Relaxed surfaces of HfIr5Ga2 (P4/mmm)

Miller indices refer to the conventional cell with roughly a = 4.1 Å, c = 7.1 Å. A slab's termination, or an adsorbate's site, needn't be the most stable one. Unless it was free, the lattice is the bulk crystal's, which may come from another functional.

A (001) slab (4 Ga, 2 Hf and 10 Ir atoms), relaxed in RPBE with the first 10 atoms held:
16
Lattice="4.097 0 0 0 4.097 0 0 0 29.4659" pbc="T T F"
Hf 0 0 11.116
Ir 2.049 2.049 11.116
Ir 2.049 0 13.059
Ir 0 2.049 13.059
Ga 0 0 14.733
Ga 2.049 2.049 14.733
Ir 2.049 0 16.407
Ir 0 2.049 16.407
Hf 0 0 18.349
Ir 2.049 2.049 18.349
Ga 2.049 2.049 7.744
Ir 2.049 0 9.22
Ir 0 2.049 9.22
Ir 2.049 0 20.241
Ir 0 2.049 20.241
Ga 0 0 21.823

A (001) slab with CO added as an adsorbate (1 C, 8 Ga, 4 Hf, 20 Ir and 1 O atoms), relaxed in RPBE with the first 26 atoms held:
34
Lattice="4.097 4.097 0 -4.097 4.097 0 0 0 29.4659" pbc="T T F"
Ga -2.049 2.049 6.494
Ga 2.049 2.049 6.494
Ir 0 2.049 7.97
Ir -2.049 4.097 7.97
Ir 2.049 4.097 7.97
Ir 0 6.146 7.97
Hf 0 0 9.866
Ir -2.049 2.049 9.866
Ir 2.049 2.049 9.866
Hf 0 4.097 9.866
Ir 0 2.049 11.809
Ir -2.049 4.097 11.809
Ir 2.049 4.097 11.809
Ir 0 6.146 11.809
Ga 0 0 13.483
Ga -2.049 2.049 13.483
Ga 2.049 2.049 13.483
Ga 0 4.097 13.483
Ir 0 2.049 15.157
Ir -2.049 4.097 15.157
Ir 2.049 4.097 15.157
Ir 0 6.146 15.157
Hf 0 0 17.099
Ir -2.049 2.049 17.099
Ir 2.049 2.049 17.099
Hf 0 4.097 17.099
Ir -0.017 2.049 18.902
Ir -2.028 4.06 18.974
Ir 2.069 4.134 18.974
Ir -0.068 6.145 19.288
Ga 0.138 0.273 20.581
Ga 0.139 3.824 20.581
C -0.8 6.145 21.013
O -1.235 6.145 22.11

A (001) slab with CO added as an adsorbate (1 C, 8 Ga, 4 Hf, 20 Ir and 1 O atoms), relaxed in RPBE with the first 26 atoms held:
34
Lattice="4.097 4.097 0 -4.097 4.097 0 0 0 29.4659" pbc="T T F"
Ga 0 0 6.393
Ga 0 4.097 6.393
Ir 0 2.049 7.975
Ir -2.049 4.097 7.975
Ir 2.049 4.097 7.975
Ir 0 6.146 7.975
Hf 0 0 9.866
Ir -2.049 2.049 9.866
Ir 2.049 2.049 9.866
Hf 0 4.097 9.866
Ir 0 2.049 11.809
Ir -2.049 4.097 11.809
Ir 2.049 4.097 11.809
Ir 0 6.146 11.809
Ga 0 0 13.483
Ga -2.049 2.049 13.483
Ga 2.049 2.049 13.483
Ga 0 4.097 13.483
Ir 0 2.049 15.157
Ir -2.049 4.097 15.157
Ir 2.049 4.097 15.157
Ir 0 6.146 15.157
Hf 0 0 17.099
Ir -2.049 2.049 17.099
Ir 2.049 2.049 17.099
Hf 0 4.097 17.099
Ir 0 6.103 18.919
Ir -2.015 4.113 18.984
Ir 2.015 4.113 18.984
Ir 0 1.935 19.285
Ga -1.826 6.26 20.5
Ga 1.826 6.26 20.5
C 0 1.275 21.046
O 0 0.867 22.155
